Relaxed crystal structures

TmAgSn (P-62m), relaxed in r2SCAN:
{"group": "P-62m", "cell": {"a": 7.32, "c": 4.424}, "sites": [["Tm", "3f", 0.4285, 0, 0], ["Ag", "3g", 0.7526, 0, 0.5], ["Sn", "1a", 0, 0, 0], ["Sn", "2d", "1/3", "2/3", 0.5]]}

HfRuSn (P-62m), relaxed in r2SCAN:
{"group": "P-62m", "cell": {"a": 7.608, "c": 3.295}, "sites": [["Hf", "3f", 0.388, 0, 0], ["Sn", "3g", 0.7188, 0, 0.5], ["Ru", "1a", 0, 0, 0], ["Ru", "2d", "1/3", "2/3", 0.5]]}

Hf3Ru2RhSn3 (P-62m), relaxed in r2SCAN:
{"group": "P-62m", "cell": {"a": 7.541, "c": 3.366}, "sites": [["Hf", "3f", 0.393, 0, 0], ["Sn", "3g", 0.7249, 0, 0.5], ["Rh", "1a", 0, 0, 0], ["Ru", "2d", "1/3", "2/3", 0.5]]}

ZrOsSn (P-62m), relaxed in r2SCAN:
{"group": "P-62m", "cell": {"a": 7.665, "c": 3.344}, "sites": [["Zr", "3f", 0.3887, 0, 0], ["Sn", "3g", 0.7184, 0, 0.5], ["Os", "1a", 0, 0, 0], ["Os", "2d", "1/3", "2/3", 0.5]]}

Zr3ReOs2Sn3 (P-62m), relaxed in r2SCAN:
{"group": "P-62m", "cell": {"a": 7.632, "c": 3.404}, "sites": [["Zr", "3f", 0.3915, 0, 0], ["Sn", "3g", 0.721, 0, 0.5], ["Re", "1a", 0, 0, 0], ["Os", "2d", "1/3", "2/3", 0.5]]}

Zr3Tc2OsSn3 (P-62m), relaxed in r2SCAN:
{"group": "P-62m", "cell": {"a": 7.613, "c": 3.436}, "sites": [["Zr", "3f", 0.3919, 0, 0], ["Sn", "3g", 0.7225, 0, 0.5], ["Os", "1a", 0, 0, 0], ["Tc", "2d", "1/3", "2/3", 0.5]]}

Ta6BeSn2 (P-62m), relaxed in r2SCAN:
{"group": "P-62m", "cell": {"a": 7.424, "c": 3.381}, "sites": [["Ta", "3f", 0.352, 0, 0], ["Ta", "3g", 0.7612, 0, 0.5], ["Be", "1a", 0, 0, 0], ["Sn", "2d", "1/3", "2/3", 0.5]]}

Ta3Mo3BeSn2 (P-62m), relaxed in r2SCAN:
{"group": "P-62m", "cell": {"a": 7.304, "c": 3.298}, "sites": [["Ta", "3f", 0.3513, 0, 0], ["Mo", "3g", 0.7613, 0, 0.5], ["Be", "1a", 0, 0, 0], ["Sn", "2d", "1/3", "2/3", 0.5]]}

Ta3Nb3BeSn2 (P-62m), relaxed in r2SCAN:
{"group": "P-62m", "cell": {"a": 7.429, "c": 3.4}, "sites": [["Nb", "3f", 0.3555, 0, 0], ["Ta", "3g", 0.7636, 0, 0.5], ["Be", "1a", 0, 0, 0], ["Sn", "2d", "1/3", "2/3", 0.5]]}
